Relaxed surfaces of LiNb2O5 (Cmcm)

Miller indices refer to the conventional cell with roughly a = 3.9 Å, b = 10.0 Å, c = 10.6 Å. A slab's termination, or an adsorbate's site, needn't be the most stable one. Unless it was free, the lattice is the bulk crystal's, which may come from another functional.

A (023) slab with CO added as an adsorbate (1 C, 12 Li, 24 Nb and 61 O atoms), relaxed in r2SCAN with the first 58 atoms held:
98
Lattice="7.7603 0 0 1.9401 18.1479 0 0 0 22.9032" pbc="T T F"
O 3.88 2.337 6.291
O 7.76 2.337 6.291
O 1.94 8.324 6.484
O 5.82 8.324 6.484
O 3.88 5.31 6.695
O 7.76 5.31 6.695
O 1.94 0.182 6.936
O 5.82 0.182 6.936
Li 1.94 6.408 6.935
Li 5.82 6.408 6.935
O 1.94 12.036 6.933
O 5.82 12.036 6.933
Nb 3.88 0.612 7.345
Nb 7.76 0.612 7.345
Nb 1.94 9.84 7.346
Nb 5.82 9.84 7.346
O 3.88 10.348 7.314
O 7.76 10.348 7.314
Nb 3.88 12.55 7.362
Nb 7.76 12.55 7.362
Nb 3.88 3.746 7.524
Nb 7.76 3.746 7.524
O 3.88 14.324 7.908
O 7.76 14.324 7.908
Li 3.88 16.423 7.933
Li 7.76 16.423 7.933
O 1.94 3.75 8.068
O 5.82 3.75 8.068
O 1.94 17.012 8.41
O 5.82 17.012 8.41
O 3.88 1.672 8.769
O 7.76 1.672 8.769
O 1.94 6.469 8.97
O 5.82 6.469 8.97
O 1.94 9.367 9.204
O 5.82 9.367 9.204
O 3.88 12.221 9.318
O 7.76 12.221 9.318
O 3.88 4.319 9.649
O 7.76 4.319 9.649
Li 3.88 10.249 9.8
Li 7.76 10.249 9.8
Nb 1.94 4.625 10.058
Nb 5.82 4.625 10.058
Nb 3.88 13.943 10.113
Nb 7.76 13.943 10.113
O 1.94 14.38 10.245
O 5.82 14.38 10.245
O 3.88 16.1 10.159
O 7.76 16.1 10.159
Nb 1.94 7.707 10.345
Nb 5.82 7.707 10.345
Nb 1.94 16.536 10.29
Nb 5.82 16.536 10.29
Li 3.88 2.083 10.603
Li 7.76 2.083 10.603
O 3.88 8.012 10.754
O 7.76 8.012 10.754
O 3.448 0.047 10.889
O 0.299 0.024 11.02
O 1.856 2.947 11.158
O 5.947 3.043 11.174
O 1.902 5.855 11.439
O 5.809 5.887 11.422
O 7.794 10.648 11.632
O 3.876 10.687 11.623
O 5.721 0.326 11.829
O 7.76 13.448 11.975
O 3.88 13.499 11.991
O 1.948 8.552 12.345
O 5.837 8.64 12.29
O 5.964 16.167 12.345
O 9.44 16.117 12.4
Li 1.894 14.13 12.524
Li 5.869 14.221 12.524
O 3.957 2.09 12.765
Nb 3.898 8.61 12.889
Nb 7.763 8.581 12.875
Nb 1.944 2.237 12.987
Nb 5.827 2.555 13.025
Nb 3.886 11.744 13.047
Nb 9.094 17.864 13.015
Nb 6.12 18.018 12.994
O 7.677 1.727 13.105
Nb 7.767 11.715 13.051
O 5.829 12.136 13.437
O 1.939 12.154 13.446
Li 1.445 5.569 13.459
Li 5.76 5.967 13.513
O 2.305 0.384 13.588
O 7.715 6.993 13.673
O 4.066 7.102 13.76
O 5.894 4.072 13.886
O 1.848 3.688 13.968
O 3.884 10.036 14.105
O 7.765 9.986 14.106
C 7.498 17.852 14.458
O 8.653 17.634 15

A (023) slab with CO added as an adsorbate (1 C, 12 Li, 24 Nb and 61 O atoms), relaxed in r2SCAN with the first 58 atoms held:
98
Lattice="7.7603 0 0 1.9401 18.1479 0 0 0 22.9032" pbc="T T F"
O 3.88 2.337 6.291
O 7.76 2.337 6.291
O 1.94 8.324 6.484
O 5.82 8.324 6.484
O 3.88 5.31 6.695
O 7.76 5.31 6.695
O 1.94 0.182 6.936
O 5.82 0.182 6.936
Li 1.94 6.408 6.935
Li 5.82 6.408 6.935
O 1.94 12.036 6.933
O 5.82 12.036 6.933
Nb 3.88 0.612 7.345
Nb 7.76 0.612 7.345
Nb 1.94 9.84 7.346
Nb 5.82 9.84 7.346
O 3.88 10.348 7.314
O 7.76 10.348 7.314
Nb 3.88 12.55 7.362
Nb 7.76 12.55 7.362
Nb 3.88 3.746 7.524
Nb 7.76 3.746 7.524
O 3.88 14.324 7.908
O 7.76 14.324 7.908
Li 3.88 16.423 7.933
Li 7.76 16.423 7.933
O 1.94 3.75 8.068
O 5.82 3.75 8.068
O 1.94 17.012 8.41
O 5.82 17.012 8.41
O 3.88 1.672 8.769
O 7.76 1.672 8.769
O 1.94 6.469 8.97
O 5.82 6.469 8.97
O 1.94 9.367 9.204
O 5.82 9.367 9.204
O 3.88 12.221 9.318
O 7.76 12.221 9.318
O 3.88 4.319 9.649
O 7.76 4.319 9.649
Li 3.88 10.249 9.8
Li 7.76 10.249 9.8
Nb 1.94 4.625 10.058
Nb 5.82 4.625 10.058
Nb 3.88 13.943 10.113
Nb 7.76 13.943 10.113
O 1.94 14.38 10.245
O 5.82 14.38 10.245
O 3.88 16.1 10.159
O 7.76 16.1 10.159
Nb 1.94 7.707 10.345
Nb 5.82 7.707 10.345
Nb 1.94 16.536 10.29
Nb 5.82 16.536 10.29
Li 3.88 2.083 10.603
Li 7.76 2.083 10.603
O 3.88 8.012 10.754
O 7.76 8.012 10.754
O 7.178 0.225 10.845
O 3.911 0.058 10.987
O 2.026 2.942 11.131
O 5.758 2.977 11.156
O 1.93 5.859 11.431
O 5.797 5.859 11.436
O 3.899 10.64 11.632
O 7.747 10.643 11.63
O 3.879 13.443 11.98
O 7.742 13.434 11.973
O 5.824 8.54 12.348
O 1.951 8.606 12.304
O 1.742 16.015 12.426
O 5.768 16.064 12.41
Li 1.892 14.091 12.498
Li 5.812 14.068 12.508
Nb 2.004 17.873 12.604
O 7.808 2.028 12.824
Nb 3.879 8.568 12.881
Nb 7.774 8.57 12.89
Nb 1.982 2.415 12.967
Nb 5.85 2.363 12.975
O 1.867 0.228 13.101
O 3.9 1.813 13.056
Nb 3.875 11.706 13.05
Nb 7.751 11.702 13.053
Nb 5.916 17.764 13.164
O 5.971 0.29 13.373
O 1.933 12.116 13.437
Li 5.462 5.705 13.462
Li 1.847 5.85 13.51
O 5.811 12.125 13.454
O 3.856 6.987 13.689
O 7.903 7.036 13.736
O 5.792 3.827 13.935
O 2.003 3.909 13.875
O 3.875 9.975 14.108
O 7.76 9.988 14.113
C 5.904 17.092 15.134
O 5.88 16.685 16.219

A (023) slab (12 Li, 24 Nb and 60 O atoms), relaxed in r2SCAN with the first 58 atoms held:
96
Lattice="7.7603 0 0 1.9401 18.1479 0 0 0 22.9032" pbc="T T F"
O 3.88 2.337 6.291
O 7.76 2.337 6.291
O 1.94 8.324 6.484
O 5.82 8.324 6.484
O 3.88 5.31 6.695
O 7.76 5.31 6.695
O 1.94 0.182 6.936
O 5.82 0.182 6.936
Li 1.94 6.408 6.935
Li 5.82 6.408 6.935
O 1.94 12.036 6.933
O 5.82 12.036 6.933
Nb 3.88 0.612 7.345
Nb 7.76 0.612 7.345
Nb 1.94 9.84 7.346
Nb 5.82 9.84 7.346
O 3.88 10.348 7.314
O 7.76 10.348 7.314
Nb 3.88 12.55 7.362
Nb 7.76 12.55 7.362
Nb 3.88 3.746 7.524
Nb 7.76 3.746 7.524
O 3.88 14.324 7.908
O 7.76 14.324 7.908
Li 3.88 16.423 7.933
Li 7.76 16.423 7.933
O 1.94 3.75 8.068
O 5.82 3.75 8.068
O 1.94 17.012 8.41
O 5.82 17.012 8.41
O 3.88 1.672 8.769
O 7.76 1.672 8.769
O 1.94 6.469 8.97
O 5.82 6.469 8.97
O 1.94 9.367 9.204
O 5.82 9.367 9.204
O 3.88 12.221 9.318
O 7.76 12.221 9.318
O 3.88 4.319 9.649
O 7.76 4.319 9.649
Li 3.88 10.249 9.8
Li 7.76 10.249 9.8
Nb 1.94 4.625 10.058
Nb 5.82 4.625 10.058
Nb 3.88 13.943 10.113
Nb 7.76 13.943 10.113
O 1.94 14.38 10.245
O 5.82 14.38 10.245
O 3.88 16.1 10.159
O 7.76 16.1 10.159
Nb 1.94 7.707 10.345
Nb 5.82 7.707 10.345
Nb 1.94 16.536 10.29
Nb 5.82 16.536 10.29
Li 3.88 2.083 10.603
Li 7.76 2.083 10.603
O 3.88 8.012 10.754
O 7.76 8.012 10.754
O 3.49 0.086 10.913
O 0.275 0.047 11
O 1.85 2.971 11.167
O 5.976 3.079 11.186
O 1.909 5.863 11.436
O 5.803 5.895 11.424
O 3.871 10.69 11.622
O 7.79 10.66 11.629
O 5.716 0.421 11.778
O 3.884 13.505 11.994
O 7.752 13.466 11.984
O 1.946 8.558 12.343
O 5.834 8.641 12.295
O 5.896 16.226 12.388
Li 1.897 14.155 12.526
Li 5.839 14.189 12.498
O 9.462 16.128 12.503
O 3.953 2.14 12.694
Nb 3.897 8.609 12.887
Nb 7.761 8.587 12.876
Nb 9 17.916 12.891
Nb 6.035 18.077 12.887
Nb 1.957 2.3 13.025
Nb 3.88 11.745 13.047
Nb 7.764 11.725 13.049
O 7.721 1.777 13.107
Nb 5.85 2.582 13.064
O 5.824 12.147 13.442
Li 1.519 5.649 13.456
Li 5.728 5.925 13.535
O 1.937 12.16 13.45
O 7.727 7.008 13.685
O 2.419 0.485 13.782
O 4.041 7.096 13.757
O 1.881 3.773 13.964
O 5.843 4.05 14.019
O 3.882 10.036 14.104
O 7.762 9.997 14.104

A (023) slab (12 Li, 24 Nb and 60 O atoms), relaxed in HSE06+D4 with the first 58 atoms held:
96
Lattice="7.7603 0 0 1.9401 18.1479 0 0 0 22.9032" pbc="T T F"
O 3.88 2.337 6.291
O 7.76 2.337 6.291
O 1.94 8.324 6.484
O 5.82 8.324 6.484
O 3.88 5.31 6.695
O 7.76 5.31 6.695
O 1.94 0.182 6.936
O 5.82 0.182 6.936
Li 1.94 6.408 6.935
Li 5.82 6.408 6.935
O 1.94 12.036 6.933
O 5.82 12.036 6.933
Nb 3.88 0.612 7.345
Nb 7.76 0.612 7.345
Nb 1.94 9.84 7.346
Nb 5.82 9.84 7.346
O 3.88 10.348 7.314
O 7.76 10.348 7.314
Nb 3.88 12.55 7.362
Nb 7.76 12.55 7.362
Nb 3.88 3.746 7.524
Nb 7.76 3.746 7.524
O 3.88 14.324 7.908
O 7.76 14.324 7.908
Li 3.88 16.423 7.933
Li 7.76 16.423 7.933
O 1.94 3.75 8.068
O 5.82 3.75 8.068
O 1.94 17.012 8.41
O 5.82 17.012 8.41
O 3.88 1.672 8.769
O 7.76 1.672 8.769
O 1.94 6.469 8.97
O 5.82 6.469 8.97
O 1.94 9.367 9.204
O 5.82 9.367 9.204
O 3.88 12.221 9.318
O 7.76 12.221 9.318
O 3.88 4.319 9.649
O 7.76 4.319 9.649
Li 3.88 10.249 9.8
Li 7.76 10.249 9.8
Nb 1.94 4.625 10.058
Nb 5.82 4.625 10.058
Nb 3.88 13.943 10.113
Nb 7.76 13.943 10.113
O 1.94 14.38 10.245
O 5.82 14.38 10.245
O 3.88 16.1 10.159
O 7.76 16.1 10.159
Nb 1.94 7.707 10.345
Nb 5.82 7.707 10.345
Nb 1.94 16.536 10.29
Nb 5.82 16.536 10.29
Li 3.88 2.083 10.603
Li 7.76 2.083 10.603
O 3.88 8.012 10.754
O 7.76 8.012 10.754
O 3.886 0.088 11.052
O 7.766 0.088 11.052
O 1.948 2.966 11.173
O 5.828 2.966 11.173
O 1.961 5.855 11.42
O 5.841 5.855 11.42
O 3.864 10.668 11.605
O 7.744 10.668 11.605
O 3.877 13.457 11.982
O 7.757 13.457 11.982
O 1.929 8.588 12.304
O 5.809 8.588 12.304
Li 1.937 14.039 12.445
Li 5.817 14.039 12.445
O 1.949 16.165 12.486
O 5.829 16.165 12.486
Nb 3.872 8.592 12.844
Nb 7.752 8.592 12.844
O 3.901 1.962 13.01
O 7.781 1.962 13.01
Nb 1.961 2.45 13
Nb 5.842 2.45 13
Nb 3.872 11.716 13.014
Nb 7.753 11.716 13.014
Nb 1.959 17.923 13.021
Nb 5.839 17.923 13.021
O 1.958 0.295 13.429
O 5.838 0.295 13.429
Li 2.264 5.815 13.409
Li 6.144 5.815 13.409
O 1.935 12.134 13.41
O 5.815 12.134 13.41
O 3.805 7.06 13.684
O 7.685 7.06 13.684
O 1.992 3.94 13.883
O 5.872 3.94 13.883
O 3.876 10.006 14.06
O 7.756 10.006 14.06

A (023) slab with CO added as an adsorbate (1 C, 12 Li, 24 Nb and 61 O atoms), relaxed in HSE06+D4 with the first 58 atoms held:
98
Lattice="7.7603 0 0 1.9401 18.1479 0 0 0 22.9032" pbc="T T F"
O 3.88 2.337 6.291
O 7.76 2.337 6.291
O 1.94 8.324 6.484
O 5.82 8.324 6.484
O 3.88 5.31 6.695
O 7.76 5.31 6.695
O 1.94 0.182 6.936
O 5.82 0.182 6.936
Li 1.94 6.408 6.935
Li 5.82 6.408 6.935
O 1.94 12.036 6.933
O 5.82 12.036 6.933
Nb 3.88 0.612 7.345
Nb 7.76 0.612 7.345
Nb 1.94 9.84 7.346
Nb 5.82 9.84 7.346
O 3.88 10.348 7.314
O 7.76 10.348 7.314
Nb 3.88 12.55 7.362
Nb 7.76 12.55 7.362
Nb 3.88 3.746 7.524
Nb 7.76 3.746 7.524
O 3.88 14.324 7.908
O 7.76 14.324 7.908
Li 3.88 16.423 7.933
Li 7.76 16.423 7.933
O 1.94 3.75 8.068
O 5.82 3.75 8.068
O 1.94 17.012 8.41
O 5.82 17.012 8.41
O 3.88 1.672 8.769
O 7.76 1.672 8.769
O 1.94 6.469 8.97
O 5.82 6.469 8.97
O 1.94 9.367 9.204
O 5.82 9.367 9.204
O 3.88 12.221 9.318
O 7.76 12.221 9.318
O 3.88 4.319 9.649
O 7.76 4.319 9.649
Li 3.88 10.249 9.8
Li 7.76 10.249 9.8
Nb 1.94 4.625 10.058
Nb 5.82 4.625 10.058
Nb 3.88 13.943 10.113
Nb 7.76 13.943 10.113
O 1.94 14.38 10.245
O 5.82 14.38 10.245
O 3.88 16.1 10.159
O 7.76 16.1 10.159
Nb 1.94 7.707 10.345
Nb 5.82 7.707 10.345
Nb 1.94 16.536 10.29
Nb 5.82 16.536 10.29
Li 3.88 2.083 10.603
Li 7.76 2.083 10.603
O 3.88 8.012 10.754
O 7.76 8.012 10.754
O 3.455 0.037 10.867
O 0.285 0.014 11.002
O 1.852 2.94 11.147
O 5.953 3.042 11.16
O 1.902 5.84 11.428
O 5.804 5.872 11.408
O 3.882 10.688 11.596
O 7.789 10.654 11.603
O 5.716 0.339 11.796
O 7.76 13.44 11.964
O 3.879 13.486 11.973
O 1.948 8.552 12.321
O 5.838 8.629 12.272
O 5.972 16.182 12.308
O 9.43 16.13 12.373
Li 1.887 14.116 12.496
Li 5.881 14.232 12.49
O 3.958 2.093 12.722
Nb 3.898 8.606 12.85
Nb 7.765 8.575 12.838
Nb 1.944 2.236 12.952
Nb 5.824 2.546 12.985
Nb 3.888 11.732 13.007
Nb 7.766 11.704 13.01
Nb 9.072 17.869 12.976
Nb 6.123 18.041 12.952
O 7.673 1.713 13.075
Li 1.428 5.563 13.409
O 1.94 12.134 13.391
O 5.828 12.113 13.385
O 2.325 0.399 13.544
Li 5.71 5.947 13.467
O 7.731 7.007 13.639
O 4.063 7.114 13.72
O 5.879 4.05 13.841
O 1.844 3.676 13.925
O 3.883 10.035 14.052
O 7.766 9.986 14.052
C 7.488 17.867 14.403
O 8.636 17.641 14.942

A (023) slab with CO added as an adsorbate (1 C, 12 Li, 24 Nb and 61 O atoms), relaxed in r2SCAN with the first 54 atoms held:
98
Lattice="7.7603 0 0 1.9401 18.1479 0 0 0 22.9032" pbc="T T F"
O 3.88 2.338 6.291
O 7.76 2.338 6.291
O 1.94 8.324 6.484
O 5.82 8.324 6.484
O 3.88 5.31 6.695
O 7.76 5.31 6.695
O 1.94 0.182 6.937
O 5.82 0.182 6.937
Li 1.94 6.408 6.935
Li 5.82 6.408 6.935
O 1.94 12.036 6.933
O 5.82 12.036 6.933
Nb 3.88 0.612 7.345
Nb 7.76 0.612 7.345
Nb 1.94 9.84 7.346
Nb 5.82 9.84 7.346
O 3.88 10.348 7.314
O 7.76 10.348 7.314
Nb 3.88 12.55 7.362
Nb 7.76 12.55 7.362
Nb 3.88 3.746 7.525
Nb 7.76 3.746 7.525
O 3.88 14.324 7.908
O 7.76 14.324 7.908
Li 3.88 16.423 7.933
Li 7.76 16.423 7.933
O 1.94 3.75 8.068
O 5.82 3.75 8.068
O 1.94 17.012 8.41
O 5.82 17.012 8.41
O 3.88 1.672 8.77
O 7.76 1.672 8.77
O 1.94 6.469 8.97
O 5.82 6.469 8.97
O 1.94 9.367 9.204
O 5.82 9.367 9.204
O 3.88 12.221 9.318
O 7.76 12.221 9.318
O 3.88 4.319 9.649
O 7.76 4.319 9.649
Li 3.88 10.249 9.8
Li 7.76 10.249 9.8
Nb 1.94 4.625 10.058
Nb 5.82 4.625 10.058
Nb 3.88 13.943 10.113
Nb 7.76 13.943 10.113
O 1.94 14.38 10.245
O 5.82 14.38 10.245
O 3.88 16.1 10.159
O 7.76 16.1 10.159
Nb 1.94 7.707 10.345
Nb 5.82 7.707 10.345
Nb 1.94 16.536 10.29
Nb 5.82 16.536 10.29
Li 3.977 1.921 10.627
Li 7.768 1.92 10.643
O 3.885 8.011 10.738
O 7.762 8.007 10.751
O 4.234 0.028 10.954
O 7.338 0.034 10.957
O 5.823 2.936 11.155
O 1.998 3.044 11.182
O 1.937 5.889 11.422
O 5.779 5.855 11.439
O 3.915 10.645 11.631
O 7.755 10.682 11.623
O 1.857 0.255 11.814
O 3.873 13.445 11.976
O 7.767 13.494 11.989
O 1.96 8.634 12.289
O 5.83 8.55 12.342
O 5.586 16.108 12.382
O 2.067 16.17 12.39
Li 1.972 14.155 12.524
Li 5.761 14.185 12.537
O 7.889 1.963 12.908
Nb 3.886 8.578 12.872
Nb 7.781 8.606 12.888
O 3.838 1.827 12.96
Nb 5.852 2.231 12.987
Nb 2.004 2.577 13.036
Nb 3.888 11.713 13.05
Nb 7.762 11.74 13.047
Nb 2.197 17.944 13.029
Nb 5.187 17.918 12.979
O 1.947 12.137 13.437
O 5.818 12.144 13.446
O 6.071 0.346 13.538
Li 5.329 5.554 13.471
Li 1.893 5.98 13.512
O 3.839 6.991 13.671
O 7.949 7.1 13.762
O 2.053 4.091 13.901
O 5.762 3.681 13.978
O 3.884 9.98 14.104
O 7.767 10.031 14.104
C 3.841 17.757 14.446
O 2.722 17.578 15.038

A (023) slab with CO added as an adsorbate (1 C, 12 Li, 24 Nb and 61 O atoms), relaxed in r2SCAN with the first 54 atoms held:
98
Lattice="7.7603 0 0 1.9401 18.1479 0 0 0 22.9032" pbc="T T F"
O 3.88 2.338 6.291
O 7.76 2.338 6.291
O 1.94 8.324 6.484
O 5.82 8.324 6.484
O 3.88 5.31 6.695
O 7.76 5.31 6.695
O 1.94 0.182 6.937
O 5.82 0.182 6.937
Li 1.94 6.408 6.935
Li 5.82 6.408 6.935
O 1.94 12.036 6.933
O 5.82 12.036 6.933
Nb 3.88 0.612 7.345
Nb 7.76 0.612 7.345
Nb 1.94 9.84 7.346
Nb 5.82 9.84 7.346
O 3.88 10.348 7.314
O 7.76 10.348 7.314
Nb 3.88 12.55 7.362
Nb 7.76 12.55 7.362
Nb 3.88 3.746 7.525
Nb 7.76 3.746 7.525
O 3.88 14.324 7.908
O 7.76 14.324 7.908
Li 3.88 16.423 7.933
Li 7.76 16.423 7.933
O 1.94 3.75 8.068
O 5.82 3.75 8.068
O 1.94 17.012 8.41
O 5.82 17.012 8.41
O 3.88 1.672 8.77
O 7.76 1.672 8.77
O 1.94 6.469 8.97
O 5.82 6.469 8.97
O 1.94 9.367 9.204
O 5.82 9.367 9.204
O 3.88 12.221 9.318
O 7.76 12.221 9.318
O 3.88 4.319 9.649
O 7.76 4.319 9.649
Li 3.88 10.249 9.8
Li 7.76 10.249 9.8
Nb 1.94 4.625 10.058
Nb 5.82 4.625 10.058
Nb 3.88 13.943 10.113
Nb 7.76 13.943 10.113
O 1.94 14.38 10.245
O 5.82 14.38 10.245
O 3.88 16.1 10.159
O 7.76 16.1 10.159
Nb 1.94 7.707 10.345
Nb 5.82 7.707 10.345
Nb 1.94 16.536 10.29
Nb 5.82 16.536 10.29
Li 3.925 1.973 10.609
Li 7.505 2.054 10.574
O 3.884 8 10.745
O 7.761 7.994 10.75
O 7.125 0.204 10.849
O 3.913 0.053 10.997
O 2.044 2.957 11.134
O 5.745 2.96 11.156
O 1.929 5.862 11.431
O 5.799 5.854 11.438
O 3.901 10.634 11.63
O 7.748 10.636 11.628
O 3.88 13.439 11.98
O 7.743 13.43 11.973
O 5.826 8.538 12.344
O 1.952 8.602 12.302
O 1.748 16.014 12.429
O 5.767 16.064 12.413
Li 1.894 14.089 12.497
Li 5.813 14.068 12.511
Nb 1.987 17.873 12.603
O 7.787 2.026 12.81
Nb 1.964 2.413 12.949
Nb 3.88 8.563 12.879
Nb 7.775 8.566 12.888
Nb 5.83 2.36 12.99
Nb 3.876 11.701 13.048
Nb 7.752 11.697 13.05
O 1.85 0.23 13.096
O 3.885 1.804 13.067
Nb 5.899 17.76 13.176
O 5.957 0.289 13.391
O 1.933 12.111 13.435
Li 5.465 5.707 13.464
Li 1.831 5.835 13.504
O 5.812 12.12 13.452
O 3.861 6.985 13.688
O 7.898 7.031 13.734
O 5.778 3.828 13.943
O 1.977 3.898 13.873
O 3.876 9.97 14.106
O 7.761 9.982 14.11
C 5.869 17.075 15.141
O 5.836 16.653 16.22

A (023) slab (12 Li, 24 Nb and 60 O atoms), relaxed in r2SCAN with the first 54 atoms held:
96
Lattice="7.7603 0 0 1.9401 18.1479 0 0 0 22.9032" pbc="T T F"
O 3.88 2.338 6.291
O 7.76 2.338 6.291
O 1.94 8.324 6.484
O 5.82 8.324 6.484
O 3.88 5.31 6.695
O 7.76 5.31 6.695
O 1.94 0.182 6.937
O 5.82 0.182 6.937
Li 1.94 6.408 6.935
Li 5.82 6.408 6.935
O 1.94 12.036 6.933
O 5.82 12.036 6.933
Nb 3.88 0.612 7.345
Nb 7.76 0.612 7.345
Nb 1.94 9.84 7.346
Nb 5.82 9.84 7.346
O 3.88 10.348 7.314
O 7.76 10.348 7.314
Nb 3.88 12.55 7.362
Nb 7.76 12.55 7.362
Nb 3.88 3.746 7.525
Nb 7.76 3.746 7.525
O 3.88 14.324 7.908
O 7.76 14.324 7.908
Li 3.88 16.423 7.933
Li 7.76 16.423 7.933
O 1.94 3.75 8.068
O 5.82 3.75 8.068
O 1.94 17.012 8.41
O 5.82 17.012 8.41
O 3.88 1.672 8.77
O 7.76 1.672 8.77
O 1.94 6.469 8.97
O 5.82 6.469 8.97
O 1.94 9.367 9.204
O 5.82 9.367 9.204
O 3.88 12.221 9.318
O 7.76 12.221 9.318
O 3.88 4.319 9.649
O 7.76 4.319 9.649
Li 3.88 10.249 9.8
Li 7.76 10.249 9.8
Nb 1.94 4.625 10.058
Nb 5.82 4.625 10.058
Nb 3.88 13.943 10.113
Nb 7.76 13.943 10.113
O 1.94 14.38 10.245
O 5.82 14.38 10.245
O 3.88 16.1 10.159
O 7.76 16.1 10.159
Nb 1.94 7.707 10.345
Nb 5.82 7.707 10.345
Nb 1.94 16.536 10.29
Nb 5.82 16.536 10.29
Li 3.926 1.983 10.623
Li 7.81 1.979 10.645
O 3.884 8.017 10.74
O 7.762 8.016 10.75
O 7.36 0.08 10.922
O 4.18 0.041 11.008
O 5.732 2.972 11.175
O 2.099 3.075 11.185
O 1.924 5.896 11.426
O 5.788 5.864 11.436
O 3.913 10.66 11.63
O 7.753 10.692 11.623
O 1.836 0.409 11.773
O 3.873 13.463 11.983
O 7.764 13.504 11.994
O 1.957 8.647 12.29
O 5.828 8.562 12.34
O 2.017 16.221 12.391
Li 1.963 14.191 12.499
Li 5.781 14.151 12.535
O 5.585 16.118 12.515
O 7.842 2.132 12.702
Nb 3.883 8.591 12.871
Nb 7.779 8.612 12.884
Nb 5.119 17.905 12.891
Nb 2.156 18.068 12.896
Nb 5.844 2.3 13.029
Nb 7.762 11.747 13.049
O 3.848 1.769 13.102
Nb 1.982 2.581 13.06
Nb 3.885 11.726 13.051
Li 5.382 5.647 13.448
O 1.945 12.147 13.445
Li 1.854 5.927 13.527
O 5.818 12.163 13.453
O 3.847 7.008 13.674
O 6.306 0.483 13.79
O 7.928 7.098 13.751
O 5.762 3.773 13.967
O 1.979 4.049 14.015
O 3.883 9.994 14.104
O 7.764 10.036 14.104

A (110) slab with CO added as an adsorbate (1 C, 12 Li, 24 Nb and 61 O atoms), relaxed in r2SCAN with the first 48 atoms held:
98
Lattice="-10.6353 0 0 -5.3176 -10.4271 0 0 0 24.2808" pbc="T T F"
O -9.406 -4.745 6.233
O -4.088 -4.745 6.233
O -9.406 -0.469 6.233
O -4.088 -0.469 6.233
O -13.89 -7.82 6.539
O -8.572 -7.82 6.539
Li -8.337 -2.607 6.823
Li -3.02 -2.607 6.823
Nb -13.356 -9.663 6.917
Nb -8.039 -9.663 6.917
Nb -13.356 -5.978 6.917
Nb -8.039 -5.978 6.917
O -12.373 -4.019 7.103
O -7.055 -4.019 7.103
O -7.055 -1.195 7.103
O -1.737 -1.195 7.103
O -11.526 -9.287 7.257
O -6.208 -9.287 7.257
O -11.526 -6.354 7.257
O -6.208 -6.354 7.257
Li -10.399 -7.82 7.683
Li -5.082 -7.82 7.683
Nb -10.697 -4.492 7.681
Nb -5.379 -4.492 7.681
Nb -10.697 -0.721 7.681
Nb -5.379 -0.721 7.681
O -10.061 -2.607 7.961
O -4.743 -2.607 7.961
O -14.365 -9.702 8.533
O -9.047 -9.702 8.533
O -9.047 -5.939 8.533
O -3.73 -5.939 8.533
O -11.016 -4.747 9.675
O -5.698 -4.747 9.675
O -5.698 -0.466 9.675
O -0.38 -0.466 9.675
Li -9.749 -2.607 10.125
Li -4.432 -2.607 10.125
O -10.131 -7.82 10.347
O -4.813 -7.82 10.347
Nb -14.753 -9.634 10.495
Nb -9.435 -9.634 10.495
Nb -9.435 -6.007 10.495
Nb -4.117 -6.007 10.495
O -8.542 -4.037 10.641
O -3.224 -4.037 10.641
O -8.542 -1.177 10.641
O -3.224 -1.177 10.641
O -7.737 -9.216 11.021
O -13.055 -6.425 11.025
O -7.749 -6.375 11.147
O -13.072 -9.264 11.151
Nb -12.199 -4.465 11.33
Nb -6.861 -4.427 11.279
Nb -6.86 -0.79 11.276
Nb -1.564 -0.745 11.326
O -6.112 -2.608 11.428
O -11.515 -2.605 11.523
Li -11.829 -7.826 11.672
Li -6.529 -7.805 11.7
O -10.645 -9.896 12.12
O -5.248 -9.931 12.072
O -10.559 -5.729 12.069
O -5.309 -5.718 12.12
O -12.563 -4.897 13.188
O -7.295 -4.315 13.236
O -7.292 -0.911 13.233
O -1.968 -0.257 13.206
Li -10.96 -2.618 13.44
Li -5.647 -2.624 13.548
O -6.197 -7.879 13.838
O -11.49 -7.786 13.881
O -2.198 -2.552 13.929
Nb -5.68 -9.715 14.126
O -9.998 -4.046 14.145
O -9.992 -1.19 14.112
O -4.654 -1.113 14.148
Nb -10.754 -9.697 14.166
Nb -11.019 -5.875 14.155
Nb -5.382 -5.883 14.182
O -4.682 -4.104 14.276
Nb -8.276 -4.443 14.801
Nb -8.297 -0.83 14.784
O -14.573 -9.428 14.902
O -3.915 -6.526 14.928
O -9.265 -6.241 14.901
O -9.207 -9.239 14.953
Nb -2.825 -3.922 15.031
Nb -2.915 -1.045 14.977
Li -13.316 -7.997 15.088
Li -7.985 -7.655 15.073
O -12.11 -10.043 15.444
O -7.925 -2.623 15.441
O -6.822 -5.654 15.456
O -6.688 -10.277 15.589
O -12.032 -5.338 15.605
C -3.293 -2.608 16.413
O -3.599 -1.461 16.901
